Relaxed structures: P42/mnm V8N(100) on Pm-3m KMgH3(100)

4 cells of V8N(100) on 6 of KMgH3(100), with [001] along [011]; the film is strained by −2.8% and −4.9% in the plane and +4.4% along its normal. The learned potential PET-MAD placed the film on the substrate, for up to three pairs of terminations. DFT then relaxed up to 6 Å on each side of the interface, with the rest of the substrate held and the rest of the film rigid, and the same atoms of each slab alone.

The interface (90 H, 30 K, 30 Mg, 12 N and 96 V atoms), relaxed in r2SCAN+rVV10:
258
Lattice="3.9735 3.9735 0 -11.9205 11.9205 0 0 0 48" pbc="T T F"
H 1.977 1.982 6.681
H -1.996 5.955 6.681
K -0.002 7.941 6.742
H -5.97 9.929 6.681
K -3.976 11.914 6.742
K -7.949 15.888 6.742
Mg -1.986 5.955 8.556
Mg -5.959 9.929 8.556
Mg -9.933 13.902 8.556
H -0.066 1.938 8.708
H -2.037 3.908 8.712
H 2.034 4.033 8.709
H -4.04 5.912 8.708
H 0.061 6.008 8.709
H -6.01 7.881 8.712
H -1.94 8.006 8.709
H -8.013 9.885 8.708
H -3.912 9.981 8.709
H -9.984 11.855 8.712
H -5.913 11.98 8.709
H -7.886 13.955 8.709
Mg 1.986 5.956 8.921
Mg -1.988 9.93 8.921
Mg -5.961 13.903 8.921
H 1.984 1.985 10.662
K -0.003 3.971 10.658
K 3.974 3.972 10.696
H -1.99 5.958 10.662
K -3.977 7.945 10.658
K 0.001 7.946 10.696
H -5.963 9.932 10.662
K -7.95 11.918 10.658
K -3.973 11.919 10.696
H 1.984 5.961 10.779
H -1.99 9.934 10.779
H -5.963 13.908 10.779
Mg -1.987 1.987 12.69
H 0 1.987 12.69
Mg 1.987 1.987 12.69
H -1.987 3.974 12.69
H 1.987 3.974 12.69
Mg -5.96 5.96 12.69
H -3.974 5.96 12.69
Mg -1.987 5.96 12.69
H 0 5.96 12.69
H -5.96 7.947 12.69
H -1.987 7.947 12.69
Mg -9.934 9.934 12.69
H -7.947 9.934 12.69
Mg -5.96 9.934 12.69
H -3.973 9.934 12.69
H -9.934 11.921 12.69
H -5.96 11.92 12.69
H -7.947 13.907 12.69
K 0 0 14.677
H -1.987 1.987 14.677
H 1.987 1.987 14.677
K -3.974 3.973 14.677
K 0 3.974 14.677
H -5.96 5.96 14.677
H -1.987 5.96 14.677
K -7.947 7.947 14.677
K -3.973 7.947 14.677
H -9.934 9.934 14.677
H -5.96 9.934 14.677
K -7.947 11.921 14.677
Mg -1.987 1.987 16.664
H 0 1.987 16.664
Mg 1.987 1.987 16.664
H -1.987 3.974 16.664
H 1.987 3.974 16.664
Mg -5.96 5.96 16.664
H -3.974 5.96 16.664
Mg -1.987 5.96 16.664
H 0 5.96 16.664
H -5.96 7.947 16.664
H -1.987 7.947 16.664
Mg -9.934 9.934 16.664
H -7.947 9.934 16.664
Mg -5.96 9.934 16.664
H -3.973 9.934 16.664
H -9.934 11.921 16.664
H -5.96 11.92 16.664
H -7.947 13.907 16.664
K 0 0 18.651
H -1.987 1.987 18.651
H 1.987 1.987 18.651
K -3.974 3.973 18.651
K 0 3.974 18.651
H -5.96 5.96 18.651
H -1.987 5.96 18.651
K -7.947 7.947 18.651
K -3.973 7.947 18.651
H -9.934 9.934 18.651
H -5.96 9.934 18.651
K -7.947 11.921 18.651
Mg -1.987 1.987 20.637
H 0 1.987 20.637
Mg 1.987 1.987 20.637
H -1.987 3.974 20.637
H 1.987 3.974 20.637
Mg -5.96 5.96 20.637
H -3.974 5.96 20.637
Mg -1.987 5.96 20.637
H 0 5.96 20.637
H -5.96 7.947 20.637
H -1.987 7.947 20.637
Mg -9.934 9.934 20.637
H -7.947 9.934 20.637
Mg -5.96 9.934 20.637
H -3.973 9.934 20.637
H -9.934 11.921 20.637
H -5.96 11.92 20.637
H -7.947 13.907 20.637
H -1.982 1.983 22.62
K -3.965 3.967 22.643
K 0.021 3.954 22.636
H -1.973 5.947 22.585
H -5.963 5.964 22.606
K -3.977 7.953 22.622
H -9.928 9.929 22.63
H 1.981 1.994 22.66
K -7.948 7.949 22.682
H -5.953 9.928 22.65
K -11.918 11.919 22.691
K -7.95 11.925 22.666
Mg -1.96 5.936 24.476
Mg -5.947 5.951 24.525
Mg -1.982 1.985 24.553
Mg 1.97 2.005 24.646
H -1.955 3.975 24.643
H 0.001 5.931 24.643
H -3.951 5.967 24.604
H -1.989 7.928 24.603
Mg -9.934 9.936 24.564
Mg -5.943 9.918 24.613
H -0.019 2.039 24.701
H 1.936 3.995 24.701
H -5.891 7.921 24.681
H -3.945 9.867 24.681
H -7.941 9.961 24.7
H -9.896 11.916 24.689
H -5.985 11.917 24.701
H -7.94 13.872 24.689
K -3.775 7.757 26.62
K -7.961 11.941 26.784
K -0.154 4.136 26.863
H -2.106 10.006 28.336
H 2.704 5.194 28.615
H -6.014 13.912 28.689
V 0.454 1.513 29.442
V 2.417 3.474 29.445
V -5.531 7.449 29.474
V -3.519 9.461 29.478
V -1.139 9.042 29.704
V -2.757 4.707 29.829
V -0.779 6.686 29.831
V -3.167 7.095 29.844
V -9.08 13.006 29.826
V -7.131 15.032 29.755
V 1.708 6.194 29.944
V -8.713 10.652 29.872
V -6.724 12.64 29.876
V -6.239 10.169 29.995
V -4.259 12.162 30.038
V -0.327 4.255 30.082
N -0.479 2.422 30.807
N 1.506 4.408 30.808
N -6.442 8.383 30.83
N -4.455 10.371 30.831
V 1.21 2.718 31.867
V 3.193 4.709 31.862
V -4.232 6.165 31.94
V -2.236 8.161 31.941
V -4.756 8.685 31.89
V -2.762 10.665 31.885
V -10.193 12.132 31.948
V -8.204 14.121 31.948
V -1.826 5.755 32.075
V 0.165 7.737 32.057
V -7.776 11.704 32.097
V -5.796 13.698 32.081
V -1.423 3.347 32.245
V 0.582 5.352 32.245
V -7.373 9.315 32.267
V -5.386 11.302 32.267
V -3.418 7.346 34.016
V -1.429 9.331 34.01
V -9.385 13.313 34.016
V -7.395 15.297 34.012
V 0.171 1.771 34.21
V 2.158 3.757 34.21
V -5.785 7.726 34.217
V -3.797 9.714 34.218
V -0.254 4.184 34.326
V 1.73 6.173 34.321
V -6.213 10.143 34.334
V -4.227 12.131 34.339
V -2.786 4.729 34.364
V -0.8 6.715 34.364
V -8.746 10.689 34.37
V -6.76 12.676 34.371
N -2.482 6.411 35.386
N -0.495 8.398 35.386
N -8.442 12.372 35.386
N -6.455 14.358 35.386
V 1.26 2.667 36.428
V 3.247 4.654 36.428
V -4.16 6.099 36.424
V -2.173 8.086 36.424
V -4.7 8.627 36.428
V -2.713 10.614 36.428
V -10.12 12.06 36.424
V -8.133 14.046 36.424
V -1.168 3.112 36.535
V 0.819 5.099 36.535
V -7.128 9.072 36.535
V -5.141 11.059 36.535
V -1.549 5.48 36.764
V 0.438 7.467 36.764
V -7.509 11.44 36.764
V -5.522 13.427 36.764
V 0.411 1.531 38.498
V 2.398 3.518 38.498
V -5.549 7.492 38.498
V -3.562 9.479 38.498
V -3.154 7.083 38.715
V -1.168 9.07 38.715
V -9.115 13.043 38.715
V -7.128 15.03 38.715
V -2.696 4.638 38.812
V -0.709 6.625 38.812
V -8.656 10.598 38.812
V -6.669 12.585 38.812
V -0.185 4.11 38.85
V 1.802 6.097 38.85
V -6.145 10.07 38.85
V -4.158 12.057 38.85
N -0.536 2.476 39.949
N 1.45 4.463 39.949
N -6.497 8.437 39.949
N -4.51 10.423 39.949
V 1.274 2.653 40.718
V 3.261 4.64 40.718
V -4.686 8.614 40.718
V -2.699 10.6 40.718
V -1.755 5.682 40.907
V -4.194 6.134 40.865
V 0.231 7.669 40.907
V -2.207 8.121 40.865
V -7.716 11.643 40.907
V -10.155 12.095 40.865
V -5.729 13.629 40.907
V -8.168 14.081 40.865
V -1.446 3.386 41.329
V 0.54 5.373 41.329
V -7.407 9.347 41.329
V -5.42 11.334 41.329

The strained slab of P42/mnm V8N(100) alone (12 N and 96 V atoms), relaxed in r2SCAN+rVV10:
108
Lattice="3.9735 3.9735 0 -11.9205 11.9205 0 0 0 25.6" pbc="T T F"
V 0.472 1.474 6.846
V 2.458 3.461 6.846
V -5.489 7.434 6.846
V -3.502 9.421 6.846
V -2.756 4.701 7.289
V -0.77 6.688 7.289
V -3.152 7.084 7.257
V -1.166 9.07 7.257
V -8.717 10.661 7.289
V -6.73 12.648 7.289
V -9.113 13.044 7.256
V -7.126 15.031 7.257
V -0.31 4.242 7.465
V 1.677 6.229 7.465
V -6.27 10.202 7.465
V -4.284 12.189 7.465
N -0.449 2.395 8.191
N 1.538 4.381 8.191
N -6.409 8.355 8.191
N -4.423 10.342 8.191
V 1.222 2.71 9.283
V 3.209 4.696 9.283
V -4.738 8.67 9.283
V -2.751 10.657 9.283
V -4.224 6.169 9.381
V -2.238 8.156 9.381
V -10.185 12.129 9.381
V -8.198 14.116 9.381
V -1.805 5.737 9.5
V 0.182 7.724 9.5
V -7.765 11.697 9.5
V -5.779 13.684 9.5
V -1.386 3.331 9.66
V 0.601 5.318 9.66
V -7.346 9.292 9.66
V -5.359 11.278 9.66
V -3.409 7.34 11.432
V -1.422 9.327 11.432
V -9.369 13.3 11.432
V -7.383 15.287 11.432
V 0.184 1.76 11.625
V 2.171 3.747 11.625
V -5.776 7.72 11.625
V -3.789 9.707 11.625
V -0.241 4.173 11.736
V 1.746 6.16 11.736
V -6.201 10.134 11.736
V -4.214 12.12 11.736
V -2.77 4.716 11.787
V -0.783 6.702 11.788
V -8.73 10.676 11.787
V -6.743 12.663 11.787
N -2.468 6.4 12.801
N -0.481 8.387 12.801
N -8.428 12.36 12.801
N -6.441 14.347 12.801
V 1.274 2.656 13.844
V 3.261 4.642 13.844
V -4.146 6.088 13.84
V -2.159 8.075 13.84
V -4.686 8.616 13.844
V -2.699 10.603 13.844
V -10.106 12.048 13.84
V -8.119 14.035 13.84
V -1.153 3.101 13.951
V 0.833 5.088 13.951
V -7.114 9.061 13.951
V -5.127 11.048 13.951
V -1.535 5.469 14.179
V 0.452 7.455 14.179
V -7.495 11.429 14.179
V -5.508 13.416 14.179
V 0.425 1.52 15.914
V 2.412 3.507 15.914
V -5.535 7.48 15.914
V -3.548 9.467 15.914
V -3.14 7.072 16.13
V -1.154 9.059 16.13
V -9.101 13.032 16.13
V -7.114 15.019 16.13
V -2.682 4.627 16.228
V -0.695 6.613 16.228
V -8.642 10.587 16.228
V -6.655 12.574 16.228
V -0.17 4.099 16.266
V 1.816 6.086 16.266
V -6.131 10.059 16.266
V -4.144 12.046 16.266
N -0.522 2.465 17.364
N 1.464 4.452 17.364
N -6.483 8.425 17.364
N -4.496 10.412 17.364
V 1.288 2.642 18.134
V 3.275 4.629 18.134
V -4.672 8.602 18.134
V -2.685 10.589 18.134
V -1.741 5.671 18.322
V -4.18 6.123 18.281
V 0.246 7.658 18.322
V -2.193 8.11 18.281
V -7.701 11.631 18.322
V -10.14 12.083 18.281
V -5.715 13.618 18.322
V -8.154 14.07 18.281
V -1.432 3.375 18.745
V 0.554 5.362 18.745
V -7.393 9.335 18.745
V -5.406 11.322 18.745

The interface (90 H, 30 K, 30 Mg, 12 N and 96 V atoms), relaxed in r2SCAN+rVV10:
258
Lattice="3.9735 3.9735 0 -11.9205 11.9205 0 0 0 48" pbc="T T F"
H 1.977 1.982 6.628
H -1.996 5.955 6.628
H -5.97 9.929 6.628
K -0.002 7.941 6.69
K -3.976 11.914 6.69
K -7.949 15.888 6.69
Mg -1.986 5.955 8.504
Mg -5.959 9.929 8.504
Mg -9.933 13.902 8.504
H -0.066 1.938 8.656
H -2.037 3.908 8.659
H 2.034 4.033 8.657
H -4.04 5.912 8.656
H 0.061 6.008 8.657
H -6.01 7.881 8.659
H -1.94 8.006 8.657
H -8.013 9.885 8.656
H -3.912 9.981 8.657
H -9.984 11.855 8.659
H -5.913 11.98 8.657
H -7.886 13.955 8.657
Mg 1.986 5.956 8.868
Mg -1.988 9.93 8.868
Mg -5.961 13.903 8.868
H 1.984 1.985 10.609
K -0.003 3.971 10.605
K 3.974 3.972 10.644
H -1.99 5.958 10.609
K -3.977 7.945 10.605
K 0.001 7.946 10.644
H -5.963 9.932 10.609
K -7.95 11.918 10.605
K -3.973 11.919 10.644
H 1.984 5.961 10.726
H -1.99 9.934 10.726
H -5.963 13.908 10.726
Mg -1.987 1.987 12.638
H 0 1.987 12.638
Mg 1.987 1.987 12.638
H -1.987 3.974 12.638
H 1.987 3.974 12.638
Mg -5.96 5.96 12.638
H -3.974 5.96 12.638
Mg -1.987 5.96 12.638
H 0 5.96 12.638
H -5.96 7.947 12.638
H -1.987 7.947 12.638
Mg -9.934 9.934 12.638
H -7.947 9.934 12.638
Mg -5.96 9.934 12.638
H -3.973 9.934 12.638
H -9.934 11.921 12.638
H -5.96 11.92 12.638
H -7.947 13.907 12.638
K 0 0 14.624
H -1.987 1.987 14.624
H 1.987 1.987 14.624
K -3.974 3.973 14.624
K 0 3.974 14.624
H -5.96 5.96 14.624
H -1.987 5.96 14.624
K -7.947 7.947 14.624
K -3.973 7.947 14.624
H -9.934 9.934 14.624
H -5.96 9.934 14.624
K -7.947 11.921 14.624
Mg -1.987 1.987 16.611
H 0 1.987 16.611
Mg 1.987 1.987 16.611
H -1.987 3.974 16.611
H 1.987 3.974 16.611
Mg -5.96 5.96 16.611
H -3.974 5.96 16.611
Mg -1.987 5.96 16.611
H 0 5.96 16.611
H -5.96 7.947 16.611
H -1.987 7.947 16.611
Mg -9.934 9.934 16.611
H -7.947 9.934 16.611
Mg -5.96 9.934 16.611
H -3.973 9.934 16.611
H -9.934 11.921 16.611
H -5.96 11.92 16.611
H -7.947 13.907 16.611
K 0 0 18.598
H -1.987 1.987 18.598
H 1.987 1.987 18.598
K -3.974 3.973 18.598
K 0 3.974 18.598
H -5.96 5.96 18.598
H -1.987 5.96 18.598
K -7.947 7.947 18.598
K -3.973 7.947 18.598
H -9.934 9.934 18.598
H -5.96 9.934 18.598
K -7.947 11.921 18.598
Mg -1.987 1.987 20.585
H 0 1.987 20.585
Mg 1.987 1.987 20.585
H -1.987 3.974 20.585
H 1.987 3.974 20.585
Mg -5.96 5.96 20.585
H -3.974 5.96 20.585
Mg -1.987 5.96 20.585
H 0 5.96 20.585
H -5.96 7.947 20.585
H -1.987 7.947 20.585
Mg -9.934 9.934 20.585
H -7.947 9.934 20.585
Mg -5.96 9.934 20.585
H -3.973 9.934 20.585
H -9.934 11.921 20.585
H -5.96 11.92 20.585
H -7.947 13.907 20.585
K -0.001 3.973 22.44
H -1.993 5.967 22.472
H 1.993 5.952 22.465
H -5.985 9.96 22.519
H -9.894 13.867 22.524
K -4.071 4.071 22.596
K -11.872 11.871 22.581
H -5.962 5.966 22.696
K -4.122 8.1 22.749
H -9.91 9.911 22.723
K -7.807 11.782 22.732
K -7.9 7.902 22.777
Mg -2.029 6.003 24.273
Mg 1.977 5.967 24.294
H -0.015 2.02 24.417
H -1.967 3.969 24.427
H 1.95 3.986 24.417
H 0.002 5.937 24.43
Mg -9.918 13.891 24.377
H -3.891 5.932 24.718
H -1.952 7.868 24.714
Mg -9.897 9.899 24.689
H -9.971 11.975 24.748
H -8.001 13.945 24.747
H -5.942 7.985 24.799
H -4.004 9.919 24.802
Mg -6.033 6.041 24.958
H -8.009 10.049 25.121
H -6.07 11.985 25.12
Mg -5.843 9.822 25.527
K -0.022 3.988 26.018
H -5.961 5.972 26.916
K -8.396 12.373 27.031
K -2.925 6.931 27.125
H -7.778 7.795 27.54
H -1.865 1.898 27.653
V -6.645 6.665 28.479
V -7.219 9.243 28.625
V -5.252 11.211 28.624
V -0.74 0.769 28.661
V -4.788 8.781 28.702
V 1.226 2.777 28.781
V -1.296 3.336 28.819
V 0.669 5.297 28.815
N -4.845 6.874 29.238
N -2.881 8.839 29.239
N -10.792 12.805 29.247
N -8.802 14.794 29.247
V -2.738 4.758 30.373
V -5.284 5.305 30.383
V -0.761 6.733 30.373
V -3.301 7.296 30.431
V -8.657 10.674 30.368
V -11.192 11.221 30.378
V -6.674 12.658 30.367
V -9.212 13.214 30.433
V -8.181 8.204 30.666
V -6.218 10.215 30.715
V 0.181 1.831 30.837
V -2.234 2.26 30.751
V 2.171 3.82 30.836
V -0.254 4.255 30.805
V -5.819 7.816 30.787
V -3.82 9.816 30.787
V -3.834 3.858 32.514
V -1.849 5.846 32.521
V -9.782 9.807 32.513
V -7.797 11.796 32.519
V -4.212 6.221 32.729
V -2.224 8.209 32.729
V -10.153 12.165 32.738
V -8.165 14.153 32.738
V -0.65 0.679 32.893
V 1.339 2.664 32.898
V -6.629 6.655 32.875
V -4.64 8.641 32.877
V -7.172 9.183 32.937
V -5.182 11.173 32.937
V -1.199 3.21 32.978
V 0.791 5.199 32.978
N -2.921 2.946 33.931
N -0.931 4.93 33.932
N -8.873 8.899 33.929
N -6.885 10.883 33.929
V -2.598 4.607 34.959
V -5.125 5.148 34.963
V -0.612 6.594 34.959
V -3.138 7.135 34.963
V -8.559 10.567 34.959
V -11.086 11.108 34.963
V -6.572 12.554 34.959
V -9.099 13.095 34.963
V 0.39 1.63 35.084
V 2.376 3.617 35.084
V -5.571 7.59 35.084
V -3.584 9.577 35.084
V -1.978 2.013 35.319
V 0.008 4 35.319
V -7.939 7.973 35.319
V -5.952 9.96 35.319
V -3.986 5.999 37.032
V -1.999 7.986 37.032
V -9.946 11.959 37.032
V -7.959 13.946 37.032
V -3.568 3.595 37.239
V -1.581 5.582 37.239
V -9.528 9.556 37.239
V -7.542 11.543 37.239
V -0.613 0.638 37.392
V 1.373 2.625 37.392
V -1.122 3.14 37.408
V 0.864 5.127 37.408
V -6.574 6.598 37.392
V -4.587 8.585 37.392
V -7.083 9.101 37.408
V -5.096 11.088 37.408
N -4.935 6.947 38.446
N -2.948 8.934 38.446
N -10.895 12.907 38.446
N -8.908 14.894 38.446
V -2.651 4.661 39.38
V -5.128 5.152 39.367
V -0.664 6.648 39.38
V -3.141 7.139 39.367
V -8.611 10.621 39.38
V -11.088 11.113 39.367
V -6.624 12.608 39.38
V -9.102 13.099 39.367
V -2.182 2.207 39.584
V -0.196 4.194 39.584
V -8.143 8.168 39.584
V -6.156 10.154 39.584
V 0.209 1.807 39.942
V 2.196 3.793 39.942
V -5.751 7.767 39.942
V -3.764 9.754 39.942
V -3.685 3.704 41.381
V -1.699 5.691 41.381
V -4.101 6.098 41.43
V -2.114 8.085 41.43
V -9.646 9.664 41.381
V -7.659 11.651 41.381
V -10.061 12.059 41.43
V -8.075 14.046 41.43

The strained slab of P42/mnm V8N(100) alone (12 N and 96 V atoms), relaxed in r2SCAN+rVV10:
108
Lattice="3.9735 3.9735 0 -11.9205 11.9205 0 0 0 25.92" pbc="T T F"
V -0.758 0.786 6.599
V 1.229 2.772 6.599
V -1.251 3.265 6.597
V 0.735 5.252 6.597
V -6.718 6.746 6.599
V -4.731 8.733 6.599
V -7.211 9.226 6.597
V -5.225 11.212 6.597
N -4.837 6.852 7.163
N -2.85 8.838 7.163
N -10.797 12.812 7.163
N -8.81 14.798 7.163
V -2.716 4.731 8.305
V -5.257 5.286 8.304
V -0.729 6.718 8.305
V -3.271 7.273 8.304
V -8.676 10.691 8.305
V -11.218 11.246 8.304
V -6.689 12.678 8.305
V -9.231 13.233 8.304
V -2.237 2.265 8.594
V -0.25 4.252 8.594
V -8.197 8.226 8.594
V -6.21 10.212 8.594
V 0.155 1.861 8.712
V 2.141 3.848 8.712
V -5.806 7.821 8.712
V -3.819 9.808 8.712
V -3.848 3.876 10.41
V -1.862 5.863 10.41
V -9.809 9.836 10.41
V -7.822 11.823 10.41
V -4.224 6.239 10.638
V -2.237 8.226 10.638
V -10.184 12.199 10.638
V -8.198 14.186 10.638
V -0.68 0.712 10.785
V 1.306 2.698 10.785
V -1.232 3.249 10.841
V 0.755 5.236 10.841
V -6.641 6.672 10.785
V -4.654 8.659 10.785
V -7.192 9.209 10.84
V -5.205 11.196 10.84
N -2.934 2.962 11.823
N -0.947 4.949 11.823
N -8.894 8.923 11.823
N -6.908 10.909 11.823
V -2.618 4.63 12.853
V -5.145 5.171 12.857
V -0.631 6.617 12.853
V -3.158 7.158 12.857
V -8.579 10.59 12.853
V -11.105 11.131 12.857
V -6.592 12.577 12.853
V -9.119 13.118 12.857
V 0.37 1.653 12.978
V 2.356 3.64 12.978
V -5.591 7.614 12.978
V -3.604 9.6 12.978
V -1.998 2.036 13.213
V -0.012 4.023 13.213
V -7.959 7.996 13.213
V -5.972 9.983 13.213
V -4.006 6.022 14.926
V -2.019 8.009 14.926
V -9.966 11.982 14.926
V -7.979 13.969 14.926
V -3.588 3.619 15.133
V -1.601 5.605 15.133
V -9.548 9.579 15.133
V -7.562 11.566 15.133
V -0.633 0.661 15.286
V 1.354 2.648 15.286
V -1.142 3.163 15.302
V 0.844 5.15 15.302
V -6.593 6.621 15.286
V -4.607 8.608 15.286
V -7.103 9.124 15.302
V -5.116 11.111 15.302
N 1.006 1.01 16.34
N 2.992 2.997 16.34
N -4.955 6.97 16.34
N -2.968 8.957 16.34
V -2.671 4.684 17.274
V -5.148 5.175 17.261
V -0.684 6.671 17.274
V -3.161 7.162 17.261
V -8.631 10.644 17.274
V -11.108 11.136 17.261
V -6.644 12.631 17.274
V -9.121 13.122 17.261
V -2.202 2.231 17.478
V -0.216 4.217 17.478
V -8.163 8.191 17.478
V -6.176 10.178 17.478
V 0.189 1.83 17.837
V 2.176 3.817 17.837
V -5.771 7.79 17.837
V -3.784 9.777 17.837
V -3.705 3.727 19.275
V -1.718 5.714 19.275
V -4.121 6.122 19.324
V -2.134 8.108 19.324
V -9.665 9.687 19.275
V -7.679 11.674 19.275
V -10.081 12.082 19.324
V -8.094 14.069 19.324

The interface (90 H, 30 K, 30 Mg, 12 N and 96 V atoms), relaxed in r2SCAN+rVV10:
258
Lattice="3.9735 3.9735 0 -11.9205 11.9205 0 0 0 48" pbc="T T F"
H 1.977 1.982 6.649
H -1.996 5.955 6.649
H -5.97 9.929 6.649
K -0.002 7.941 6.71
K -3.976 11.914 6.71
K -7.949 15.888 6.71
Mg -1.986 5.955 8.524
Mg -5.959 9.929 8.524
Mg -9.933 13.902 8.524
H -0.066 1.938 8.676
H -2.037 3.908 8.68
H 2.034 4.033 8.678
H -4.04 5.912 8.676
H 0.061 6.008 8.677
H -6.01 7.881 8.68
H -1.94 8.006 8.678
H -8.013 9.885 8.676
H -3.912 9.981 8.677
H -9.984 11.855 8.68
H -5.913 11.98 8.678
H -7.886 13.955 8.677
Mg 1.986 5.956 8.889
Mg -1.988 9.93 8.889
Mg -5.961 13.903 8.889
H 1.984 1.985 10.63
K -0.003 3.971 10.626
H -1.99 5.958 10.63
K -3.977 7.945 10.626
H -5.963 9.932 10.63
K -7.95 11.918 10.626
K 3.974 3.972 10.664
H 1.984 5.961 10.747
K 0.001 7.946 10.664
H -1.99 9.934 10.747
K -3.973 11.919 10.664
H -5.963 13.908 10.747
Mg -1.987 1.987 12.658
H 0 1.987 12.658
Mg 1.987 1.987 12.658
H -1.987 3.974 12.658
H 1.987 3.974 12.658
Mg -5.96 5.96 12.658
H -3.974 5.96 12.658
Mg -1.987 5.96 12.658
H 0 5.96 12.658
H -5.96 7.947 12.658
H -1.987 7.947 12.658
Mg -9.934 9.934 12.658
H -7.947 9.934 12.658
Mg -5.96 9.934 12.658
H -3.973 9.934 12.658
H -9.934 11.921 12.658
H -5.96 11.92 12.658
H -7.947 13.907 12.658
K 0 0 14.645
H -1.987 1.987 14.645
H 1.987 1.987 14.645
K -3.974 3.973 14.645
K 0 3.974 14.645
H -5.96 5.96 14.645
H -1.987 5.96 14.645
K -7.947 7.947 14.645
K -3.973 7.947 14.645
H -9.934 9.934 14.645
H -5.96 9.934 14.645
K -7.947 11.921 14.645
Mg -1.987 1.987 16.632
H 0 1.987 16.632
Mg 1.987 1.987 16.632
H -1.987 3.974 16.632
H 1.987 3.974 16.632
Mg -5.96 5.96 16.632
H -3.974 5.96 16.632
Mg -1.987 5.96 16.632
H 0 5.96 16.632
H -5.96 7.947 16.632
H -1.987 7.947 16.632
Mg -9.934 9.934 16.632
H -7.947 9.934 16.632
Mg -5.96 9.934 16.632
H -3.973 9.934 16.632
H -9.934 11.921 16.632
H -5.96 11.92 16.632
H -7.947 13.907 16.632
K 0 0 18.619
H -1.987 1.987 18.619
H 1.987 1.987 18.619
K -3.974 3.973 18.619
K 0 3.974 18.619
H -5.96 5.96 18.619
H -1.987 5.96 18.619
K -7.947 7.947 18.619
K -3.973 7.947 18.619
H -9.934 9.934 18.619
H -5.96 9.934 18.619
K -7.947 11.921 18.619
Mg -1.987 1.987 20.605
H 0 1.987 20.605
Mg 1.987 1.987 20.605
H -1.987 3.974 20.605
H 1.987 3.974 20.605
Mg -5.96 5.96 20.605
H -3.974 5.96 20.605
Mg -1.987 5.96 20.605
H 0 5.96 20.605
H -5.96 7.947 20.605
H -1.987 7.947 20.605
Mg -9.934 9.934 20.605
H -7.947 9.934 20.605
Mg -5.96 9.934 20.605
H -3.973 9.934 20.605
H -9.934 11.921 20.605
H -5.96 11.92 20.605
H -7.947 13.907 20.605
H 1.973 1.99 22.508
H -5.925 9.91 22.523
K -7.95 11.925 22.475
H -5.955 13.894 22.508
K 3.887 4.057 22.628
H -5.945 5.962 22.645
H -2.012 5.996 22.634
K -7.914 7.92 22.581
H -1.969 1.994 22.67
K -3.917 3.94 22.743
K -0.092 4.079 22.722
K -3.872 7.862 22.668
Mg 1.947 2.017 24.331
Mg -9.935 9.936 24.367
Mg -5.934 9.918 24.374
H -7.939 9.963 24.426
H -9.9 11.909 24.463
H -5.972 11.921 24.454
H -7.946 13.869 24.464
Mg -5.922 5.952 24.58
H 0.072 1.976 24.742
H 2.014 3.91 24.694
H -1.952 4.019 24.713
H -0.01 5.974 24.65
H -5.97 7.989 24.664
H -3.998 9.958 24.659
Mg -2.058 2.078 24.929
H -4.009 6.087 24.897
H -2.072 8.019 24.887
Mg -1.903 5.941 25.088
K -7.93 11.904 26.055
H 1.849 5.936 26.892
K -4.301 8.313 26.876
K 1.066 3.175 27.166
H -3.875 3.966 27.427
H -6.245 13.597 27.571
V 1.085 6.705 28.41
V -1.221 4.936 28.535
V -3.179 5.309 28.539
V -1.199 7.356 28.602
V -4.939 12.702 28.691
V -9.558 10.941 28.778
V -7.583 12.933 28.831
V -6.887 10.64 28.873
V -4.867 6.628 30.174
V -2.895 8.621 30.209
V -10.768 12.71 30.214
V -8.806 14.697 30.233
V -3.305 11.063 30.427
V 0.624 3.214 30.514
V 2.652 5.165 30.484
V -5.294 9.095 30.49
V 0.225 5.58 30.599
V -1.762 3.571 30.655
V -7.738 9.545 30.746
V -2.251 6.04 30.837
V -0.251 8.004 30.816
V -5.719 11.552 30.759
V -8.201 12.05 30.936
V -6.231 14.039 30.878
N -4.025 5.832 31.688
N -2.026 7.818 31.702
N -10.007 11.854 31.747
N -8.021 13.843 31.757
V -0.265 2.111 32.725
V 1.718 4.096 32.723
V -3.74 7.531 32.693
V -6.203 8.032 32.713
V -1.748 9.519 32.683
V -4.213 10.018 32.715
V -9.696 13.547 32.736
V -7.707 15.534 32.727
V -0.686 4.502 32.873
V 1.31 6.482 32.877
V -6.626 10.463 32.918
V -4.64 12.449 32.9
V -3.092 4.896 33.113
V -1.096 6.884 33.12
V -9.039 10.9 33.147
V -7.043 12.896 33.155
V 0.903 2.925 34.83
V 2.89 4.912 34.83
V -5.057 8.885 34.83
V -3.07 10.872 34.83
V -4.676 6.52 35.067
V -2.689 8.507 35.067
V -10.636 12.481 35.067
V -8.649 14.467 35.067
V -1.704 3.537 35.187
V 0.283 5.524 35.187
V -2.245 6.066 35.185
V -0.259 8.053 35.185
V -7.664 9.498 35.187
V -5.677 11.485 35.187
V -8.206 12.027 35.185
V -6.219 14.013 35.185
N -0.027 3.849 36.225
N 1.959 5.835 36.225
N -5.988 9.809 36.225
N -4.001 11.796 36.225
V -0.329 2.164 37.244
V 1.657 4.151 37.244
V -6.29 8.124 37.244
V -4.303 10.111 37.244
V -3.746 7.57 37.265
V -1.759 9.557 37.265
V -9.707 13.531 37.265
V -7.72 15.517 37.265
V -3.305 5.14 37.393
V -1.319 7.127 37.393
V -9.266 11.1 37.393
V -7.279 13.087 37.393
V -0.943 4.766 37.628
V 1.044 6.753 37.628
V -6.904 10.726 37.628
V -4.917 12.713 37.628
V -4.867 6.703 39.323
V -2.88 8.69 39.323
V -10.828 12.663 39.323
V -8.841 14.65 39.323
V 0.677 3.146 39.46
V 2.664 5.133 39.46
V -5.283 9.106 39.46
V -3.296 11.093 39.46
V -1.769 3.605 39.697
V 0.218 5.592 39.697
V -2.361 6.181 39.695
V -0.374 8.168 39.695
V -7.729 9.565 39.697
V -5.743 11.552 39.697
V -8.321 12.141 39.695
V -6.334 14.128 39.695
N -3.895 5.728 40.855
N -1.908 7.714 40.855
N -9.855 11.688 40.855
N -7.868 13.675 40.855
V -0.338 2.172 41.45
V 1.649 4.159 41.45
V -3.795 7.615 41.416
V -6.298 8.132 41.45
V -1.808 9.602 41.416
V -4.311 10.119 41.45
V -9.755 13.575 41.416
V -7.768 15.562 41.416
